Relaxed point defects in MgWO4 (P-1)

Each is one defect in a periodic cell, named by the atoms that it adds and removes. Nearby atoms may have rearranged, and its site needn't be the most stable one. Unless it was free, the lattice is the bulk crystal's, which may come from another functional.

One interstitial He atom (HeMg10O40W10), relaxed in r2SCAN with the lattice free:
61
Lattice="6.1438 3.0982 5.9254 0.9345 6.942 -5.9681 -1.8987 21.9332 -5.993" pbc="T T T"
Mg -0.08 25.603 -9.816
O -0.996 24.225 -8.444
O 0.038 21.456 -8.066
O 0.876 26.474 -8.114
W -0.047 23.125 -7.365
O 1.593 23.716 -7.256
O 0.71 18.695 -7.225
O 2.419 28.701 -7.228
O 0.609 10.877 -6.274
O 1.455 15.886 -6.282
O 2.35 20.892 -6.302
O 3.166 25.912 -6.314
O -0.686 23.098 -5.733
O 0.089 20.129 -4.802
O -0.827 15.189 -4.745
W 1.696 20.789 -4.67
W 2.522 25.807 -4.678
W -0.04 10.779 -4.64
W 0.812 15.788 -4.646
He 1.192 6.557 -4.487
O -0.146 12.423 -3.892
O 0.711 17.436 -3.908
Mg 4.374 18.682 -3.851
O 1.535 22.431 -3.921
Mg 5.224 23.699 -3.861
Mg 2.687 8.71 -3.823
Mg 3.506 13.666 -3.824
O 0.887 9.652 -3.566
O 1.736 14.667 -3.566
O 2.622 19.688 -3.573
O 3.445 24.686 -3.597
O 3.434 17.299 -2.451
O 4.284 22.307 -2.476
O 1.751 7.316 -2.374
O 2.585 12.285 -2.445
Mg -0.05 8.268 -2.152
Mg 0.81 13.281 -2.174
Mg 1.67 18.307 -2.199
Mg 2.498 23.285 -2.214
O 3.626 9.535 -2.124
O 4.47 14.538 -2.119
O 5.326 19.541 -2.142
W 3.522 11.174 -1.367
W 4.362 16.182 -1.372
W 5.219 21.188 -1.402
W 2.679 6.17 -1.334
O 5.156 11.784 -1.26
O 5.998 16.787 -1.257
O 5.822 8.967 -0.339
O 4.569 21.097 0.232
O 2.028 6.042 0.297
O 2.869 11.075 0.266
O 3.712 16.087 0.263
O 2.786 3.271 1.206
O 3.558 8.252 1.199
O 4.47 13.268 1.18
W 5.193 8.851 1.303
O 4.299 5.512 2.069
O 5.097 10.489 2.07
O 6.142 7.725 2.36
Mg 5.254 6.364 3.772
